Relaxed point defects in PbTe3CaMg (P3m1)

Each is one defect in a periodic cell, named by the atoms that it adds and removes. Nearby atoms may have rearranged, and its site needn't be the most stable one. Unless it was free, the lattice is the bulk crystal's, which may come from another functional.

One interstitial H atom (Ca9HMg9Pb9Te27, charge +1), loosely relaxed in r2SCAN+rVV10:
55
Lattice="-13.2464 0 0 -6.6232 -11.4717 0 -6.6232 3.8239 10.9318" pbc="T T T"
Pb -15.471 -11.457 0.01
Pb -17.662 -7.656 0.009
Pb -13.256 -0.004 0.021
Pb -11.084 -11.396 0.104
Pb -15.411 -3.9 0.108
Pb -6.757 -3.889 0.188
Te -19.88 -8.913 1.965
Te -15.438 -8.909 1.974
Te -11.024 -8.914 1.961
Te -17.677 -5.103 1.997
Te -13.226 -5.084 1.958
Te -8.878 -5.116 1.977
Te -15.469 -1.283 1.973
Te -11.039 -1.279 1.965
Te -6.636 -1.275 1.993
Ca -15.451 -6.351 3.832
Ca -11.029 -6.366 3.841
Ca -13.251 -2.524 3.842
Ca -15.441 1.262 3.842
Ca -11.042 1.279 3.809
Ca -6.613 1.279 3.836
Ca -19.868 -6.379 3.855
Ca -17.658 -2.54 3.864
Ca -8.842 -2.533 3.853
Te -17.638 -7.672 5.746
Te -22.085 -7.648 5.719
Te -13.189 -7.612 5.676
Te -19.877 -3.828 5.725
Te -15.447 -3.824 5.733
Te -11.041 -3.838 5.715
Te -17.66 0.007 5.734
Te -13.228 0.007 5.734
Te -8.839 0.03 5.743
Mg -15.277 -8.826 7.125
Mg -19.913 -8.864 7.281
Mg -17.662 -5.091 7.348
Mg -10.999 -1.355 7.276
Mg -19.858 -1.286 7.349
Mg -15.439 -1.27 7.347
Mg -22.075 -5.105 7.363
Mg -13.259 -5.075 7.378
Mg -17.648 2.518 7.383
Te -19.862 -6.38 8.945
Te -15.469 -6.413 8.941
Te -11.049 -6.384 8.945
Te -8.827 -2.553 8.945
Te -17.649 -2.546 8.944
Te -6.668 1.271 8.944
H -9.727 2.033 8.934
Te -13.223 -2.519 8.958
Te -11.204 1.167 9.007
Te -15.414 1.273 8.959
Pb -19.867 -3.818 10.916
Pb -15.436 -3.839 10.892
Pb -17.675 0.035 10.888

One interstitial H atom (Ca9HMg9Pb9Te27, atomic moments summing to 0.5 μB), loosely relaxed in r2SCAN+rVV10:
55
Lattice="-13.2464 0 0 -6.6232 -11.4717 0 -6.6232 3.8239 10.9318" pbc="T T T"
Pb -11.053 -11.456 0.013
Pb -8.837 -7.65 0.009
Pb -17.666 -7.647 0.017
Pb -13.25 -7.644 0.007
Pb -15.448 -3.828 0.027
Pb -8.838 0.005 0.018
Pb -6.718 -3.882 0.087
Te -19.872 -8.912 1.985
Te -15.454 -8.916 1.987
Te -11.05 -8.917 1.981
Te -17.661 -5.097 1.988
Te -13.268 -5.087 1.969
Te -15.466 -1.265 1.974
Te -11.045 -1.268 1.98
Te -6.631 -1.275 1.982
Te -8.88 -5.121 2.053
Ca -15.463 -6.358 3.839
Ca -11.038 -6.355 3.841
Ca -17.665 -2.542 3.847
Ca -13.253 -2.536 3.84
Ca -15.458 1.286 3.842
Ca -11.043 1.278 3.842
Ca -6.623 1.266 3.837
Ca -19.872 -6.367 3.858
Ca -8.839 -2.537 3.853
Te -17.658 -7.657 5.748
Te -22.079 -7.649 5.741
Te -13.181 -7.611 5.687
Te -19.871 -3.823 5.737
Te -15.455 -3.825 5.732
Te -11.046 -3.819 5.737
Te -17.664 0 5.734
Te -13.252 -0.001 5.731
Te -8.837 0.006 5.745
Mg -15.273 -8.798 7.106
Mg -11.044 -1.292 7.347
Mg -13.267 2.555 7.344
Mg -22.083 -5.096 7.356
Mg -17.663 -5.095 7.363
Mg -13.253 -5.071 7.385
Mg -19.868 -1.274 7.362
Mg -15.453 -1.279 7.354
Mg -17.625 2.518 7.396
H -9.539 1.901 8.54
Te -19.876 -6.371 8.953
Te -11.042 -6.374 8.952
Te -15.453 -6.34 8.963
Te -17.662 -2.551 8.954
Te -13.249 -2.552 8.96
Te -8.832 -2.546 8.958
Te -15.442 1.265 8.965
Te -6.561 1.26 8.975
Te -11.256 1.162 9.086
Pb -13.262 -7.646 10.931
Pb -17.672 0.016 10.923

One interstitial H atom (Ca24HMg24Pb24Te72, charge -1), relaxed in r2SCAN+rVV10:
145
Lattice="6.6232 11.4717 -10.9318 6.6232 11.4717 10.9318 13.2464 -7.6478 -10.9318" pbc="T T T"
Ca 17.707 5.097 -18.036
Te 17.663 0.017 -16.174
Te 15.469 3.825 -16.155
Te 13.252 7.646 -16.169
Te 17.639 7.652 -16.148
Te 21.938 7.727 -16.031
Mg 15.446 -1.262 -14.551
Mg 17.696 2.564 -14.557
Mg 13.259 2.553 -14.531
Mg 15.448 6.375 -14.533
Mg 19.833 6.357 -14.506
Mg 17.656 10.196 -14.529
Mg 22.075 10.232 -14.509
Te 11.041 8.863 -12.992
Te 15.462 1.277 -12.947
Te 13.252 5.102 -12.937
Te 17.657 5.096 -12.939
Te 15.448 8.924 -12.938
Te 19.838 8.938 -12.896
Pb 15.417 -3.804 -11.022
Pb 11.036 11.429 -11.015
Pb 13.287 -0.032 -10.916
Pb 11.047 3.824 -10.937
Pb 15.444 3.82 -10.932
Pb 8.844 7.683 -10.908
Pb 13.242 7.682 -10.916
Pb 17.651 7.654 -10.932
Pb 6.644 11.484 -10.908
Pb 15.428 11.486 -10.918
Pb 19.862 11.477 -10.931
Te 11.039 -1.274 -8.979
Te 8.836 2.544 -8.974
Te 13.268 2.528 -8.961
Te 17.657 2.54 -8.974
Te 6.629 6.387 -8.97
Te 11.045 6.365 -8.967
Te 15.443 6.376 -8.961
Te 19.864 6.373 -8.973
Te 17.651 10.204 -8.97
Te 22.079 10.198 -8.973
Te 19.857 14.032 -8.965
Te 24.291 14.029 -8.976
Te 13.317 -5.107 -8.941
Te 15.495 -1.335 -8.942
Te 8.865 10.263 -8.941
Te 13.22 10.251 -8.947
Te 15.393 14.017 -8.947
Ca 8.833 -2.554 -7.121
Ca 13.227 -2.542 -7.114
Ca 15.473 1.231 -7.105
Ca 6.624 1.271 -7.119
Ca 11.041 1.271 -7.117
Ca 8.826 5.091 -7.114
Ca 13.254 5.079 -7.11
Ca 17.654 5.091 -7.118
Ca 11.04 8.902 -7.115
Ca 15.428 8.948 -7.108
Ca 19.863 8.923 -7.115
Ca 6.645 8.958 -7.116
Ca 17.623 12.752 -7.108
Ca 22.075 12.754 -7.122
Ca 15.469 16.576 -7.115
Ca 19.888 16.57 -7.112
Ca 9.126 12.909 -7.037
Ca 12.957 12.909 -7.039
H 11.045 14.014 -6.471
Te 8.832 -0.003 -5.235
Te 13.23 0.013 -5.213
Te 6.62 3.817 -5.228
Te 11.038 3.82 -5.234
Te 15.459 3.806 -5.222
Te 19.859 3.809 -5.241
Te 8.822 7.636 -5.233
Te 13.256 7.622 -5.219
Te 17.645 7.648 -5.241
Te 22.073 7.649 -5.234
Te 6.676 11.497 -5.236
Te 15.4 11.5 -5.24
Te 19.862 11.481 -5.242
Te 17.685 15.3 -5.219
Te 11.045 11.303 -5.097
Te 13.391 15.374 -5.097
Mg 11.04 14.018 -3.821
Mg 6.624 -1.284 -3.615
Mg 4.411 2.549 -3.603
Mg 8.839 2.549 -3.612
Mg 17.667 2.509 -3.625
Mg 13.239 2.552 -3.601
Mg 6.626 6.377 -3.621
Mg 11.055 6.383 -3.616
Mg 15.456 6.357 -3.596
Mg 19.854 6.372 -3.619
Mg 8.803 10.168 -3.569
Mg 13.278 10.163 -3.561
Mg 17.613 10.223 -3.643
Mg 15.498 14.009 -3.561
Mg 17.661 17.823 -3.617
Mg 13.254 17.88 -3.574
Te 2.185 1.263 -2.05
Te 4.415 5.12 -2.052
Te 8.88 5.125 -2.06
Te 19.813 8.957 -2.069
Te 6.639 1.264 -2.047
Te 11.036 1.275 -2.006
Te 15.453 1.279 -2.008
Te 13.243 5.091 -2.004
Te 17.667 5.088 -2.016
Te 6.62 8.914 -2.006
Te 11.035 8.887 -1.955
Te 15.463 8.907 -2
Te 17.678 12.743 -2.003
Te 8.839 12.75 -2.003
Te 13.237 12.75 -2.001
Te 11.04 16.554 -2.004
Te 15.483 16.589 -1.955
Te 13.25 20.398 -2.006
Pb 6.656 3.847 -0.084
Pb 11.004 3.81 0.014
Pb 15.455 3.832 -0.003
Pb 4.412 7.624 0.022
Pb 8.805 7.618 0.023
Pb 13.25 7.639 -0.004
Pb 17.709 7.629 0.016
Pb 6.64 11.476 -0.017
Pb 11.036 11.479 -0.024
Pb 15.443 11.478 -0.026
Pb 8.844 15.288 -0.024
Pb 13.241 15.295 -0.023
Pb 11.044 19.102 -0.017
Te 4.417 2.549 1.592
Te 6.58 6.31 1.992
Te 11.047 6.373 1.966
Te 15.485 6.364 1.966
Te 8.822 10.185 1.961
Te 13.25 10.197 1.957
Te 11.038 14.023 1.962
Ca 6.602 8.882 3.814
Ca 11.039 8.927 3.819
Ca 8.824 12.738 3.812
Ca 11.043 16.576 3.815
Ca 4.416 4.758 3.893
Te 4.418 7.582 5.692
Te 8.834 7.658 5.7
Te 11.037 11.478 5.702
Mg 8.828 10.188 7.313
